Relaxed structures: P213 RuSi(100) on Pn-3m SiC2N4(100)

2 cells of RuSi(100) on 1 of SiC2N4(100), with [01-1] along [010]; the film is strained by −0.1% and −0.1% in the plane and +0.3% along its normal. The learned potential PET-MAD placed the film on the substrate, for up to three pairs of terminations. DFT then relaxed up to 6 Å on each side of the interface, with the rest of the substrate held and the rest of the film rigid, and the same atoms of each slab alone.

The interface (12 C, 24 N, 40 Ru and 46 Si atoms), relaxed in r2SCAN+rVV10:
122
Lattice="6.6394 0 0 0 6.6394 0 0 0 56" pbc="T T F"
N 6.25 0.354 7.015
C 5.962 1.147 7.826
N 5.722 2.094 8.695
Si 4.474 2.384 9.646
N 3.151 1.415 9.876
C 2.099 1.264 10.469
N 4.364 3.817 10.504
C 5.108 4.778 10.649
N 5.747 5.762 10.833
N 1.057 1.089 11.024
Si 0.055 0.045 11.905
N 5.674 0.966 12.834
N 0.966 5.674 12.834
C 4.98 1.66 13.528
C 1.66 4.98 13.528
N 4.286 2.354 14.222
N 2.354 4.286 14.222
Si 3.32 3.32 15.188
N 2.354 2.354 16.154
N 4.286 4.286 16.154
C 1.66 1.66 16.848
C 4.98 4.98 16.848
N 0.966 0.966 17.542
N 5.674 5.674 17.542
Si 0 0 18.508
N 5.674 0.966 19.474
N 0.966 5.674 19.474
C 4.98 1.66 20.168
C 1.66 4.98 20.168
N 4.286 2.354 20.862
N 2.354 4.286 20.862
Si 3.435 3.435 21.813
N 4.52 4.518 22.504
N 2.526 2.611 22.968
C 5.399 4.928 23.218
C 1.646 1.895 23.364
N 0.729 1.207 23.771
N 6.286 5.346 23.918
Si 0.651 6.433 24.726
N 2.257 5.816 24.938
C 2.985 4.817 25.135
N 3.737 3.931 25.398
Ru 1.294 6.367 26.958
Ru 4.566 3.152 27.059
Si 0.19 4.169 27.217
Si 3.569 0.894 27.266
Si 6.184 1.405 27.751
Si 2.816 4.661 28.019
Ru 1.836 2.457 28.087
Ru 5.221 5.84 28.089
Ru 2.861 0.001 29.401
Si 3.901 2.457 29.389
Ru 6.157 3.342 29.39
Si 0.582 5.781 29.397
Si 1.176 1.861 30.279
Si 4.552 5.195 30.292
Ru 2.041 4.112 30.444
Ru 5.36 0.818 30.453
Ru 4.473 3.252 31.663
Ru 1.157 6.565 31.658
Si 3.409 0.808 31.799
Si 0.084 4.12 31.795
Si 6.143 1.386 32.624
Si 2.823 4.706 32.624
Ru 1.957 2.458 32.782
Ru 5.277 5.778 32.782
Ru 6.138 3.319 34.008
Ru 2.819 6.639 34.008
Si 3.889 2.459 34.167
Si 0.57 5.778 34.167
Si 1.157 1.862 34.982
Si 4.477 5.182 34.982
Ru 5.343 0.793 35.138
Ru 2.023 4.112 35.138
Ru 4.486 3.249 36.367
Ru 1.166 6.569 36.367
Si 3.413 0.797 36.522
Si 0.093 4.116 36.522
Si 6.143 1.386 37.341
Si 2.823 4.706 37.341
Ru 1.957 2.458 37.499
Ru 5.277 5.778 37.499
Ru 6.138 3.319 38.724
Ru 2.819 6.639 38.724
Si 3.889 2.459 38.883
Si 0.57 5.778 38.883
Si 1.157 1.862 39.698
Si 4.477 5.182 39.698
Ru 5.343 0.793 39.855
Ru 2.023 4.112 39.855
Ru 4.486 3.249 41.084
Ru 1.166 6.569 41.084
Si 3.413 0.797 41.238
Si 0.093 4.116 41.238
Si 6.143 1.386 42.057
Si 2.823 4.706 42.057
Ru 1.957 2.458 42.215
Ru 5.277 5.778 42.215
Ru 6.138 3.319 43.441
Ru 2.819 6.639 43.441
Si 3.889 2.459 43.599
Si 0.57 5.778 43.599
Si 1.156 1.867 44.41
Si 4.476 5.186 44.41
Ru 5.354 0.806 44.563
Ru 2.034 4.125 44.563
Ru 4.478 3.233 45.788
Ru 1.158 6.553 45.788
Si 3.406 0.767 45.924
Si 0.086 4.087 45.924
Si 6.145 1.387 46.799
Ru 1.923 2.416 46.808
Si 2.825 4.707 46.799
Ru 5.243 5.736 46.808
Ru 2.806 0.099 48.142
Ru 6.126 3.419 48.142
Si 3.923 2.417 48.304
Si 0.604 5.736 48.304
Ru 5.551 0.687 49.024
Si 1.101 1.753 48.991
Ru 2.231 4.007 49.024
Si 4.421 5.073 48.991

The strained slab of P213 RuSi(100) alone (40 Ru and 40 Si atoms), relaxed in r2SCAN+rVV10:
80
Lattice="6.6394 0 0 0 6.6394 0 0 0 35.84" pbc="T T F"
Si 3.417 0.869 7.018
Ru 4.529 3.055 6.964
Si 0.098 4.188 7.018
Ru 1.21 6.375 6.964
Si 6.179 1.406 7.672
Si 2.86 4.726 7.672
Ru 1.855 2.528 7.899
Ru 5.174 5.848 7.899
Ru 2.829 0.043 9.209
Si 3.878 2.46 9.211
Ru 6.149 3.362 9.209
Si 0.558 5.78 9.211
Si 1.174 1.89 10.095
Si 4.494 5.21 10.095
Ru 5.335 0.826 10.254
Ru 2.015 4.146 10.254
Ru 4.45 3.273 11.472
Ru 1.131 6.593 11.472
Si 3.386 0.83 11.61
Si 0.066 4.15 11.61
Si 6.119 1.413 12.436
Si 2.799 4.732 12.436
Ru 1.933 2.485 12.594
Ru 5.252 5.805 12.594
Ru 2.794 0.026 13.819
Ru 6.114 3.345 13.819
Si 3.865 2.485 13.978
Si 0.546 5.805 13.978
Si 1.133 1.889 14.793
Si 4.453 5.208 14.793
Ru 5.319 0.819 14.95
Ru 1.999 4.139 14.95
Ru 4.462 3.276 16.178
Ru 1.142 6.596 16.178
Si 3.389 0.823 16.333
Si 0.069 4.143 16.333
Si 6.119 1.413 17.152
Si 2.799 4.732 17.152
Ru 1.933 2.485 17.31
Ru 5.252 5.805 17.31
Ru 2.794 0.026 18.535
Ru 6.114 3.345 18.535
Si 3.865 2.485 18.694
Si 0.546 5.805 18.694
Si 1.133 1.889 19.509
Si 4.453 5.208 19.509
Ru 5.319 0.819 19.666
Ru 1.999 4.139 19.666
Ru 4.462 3.276 20.895
Ru 1.142 6.596 20.895
Si 3.389 0.823 21.049
Si 0.069 4.143 21.049
Si 6.119 1.413 21.868
Si 2.799 4.732 21.868
Ru 1.933 2.485 22.026
Ru 5.252 5.805 22.026
Ru 2.794 0.026 23.252
Ru 6.114 3.345 23.252
Si 3.865 2.485 23.41
Si 0.546 5.805 23.41
Si 1.132 1.893 24.221
Si 4.452 5.213 24.221
Ru 5.33 0.832 24.374
Ru 2.01 4.152 24.374
Ru 4.453 3.26 25.599
Ru 1.134 6.579 25.599
Si 3.382 0.794 25.735
Si 0.062 4.114 25.735
Si 6.121 1.413 26.61
Ru 1.899 2.442 26.619
Si 2.801 4.733 26.61
Ru 5.218 5.762 26.619
Ru 2.782 0.125 27.953
Ru 6.102 3.445 27.953
Si 3.899 2.443 28.115
Si 0.579 5.763 28.115
Ru 5.527 0.714 28.836
Si 1.077 1.78 28.802
Ru 2.207 4.033 28.836
Si 4.397 5.099 28.802
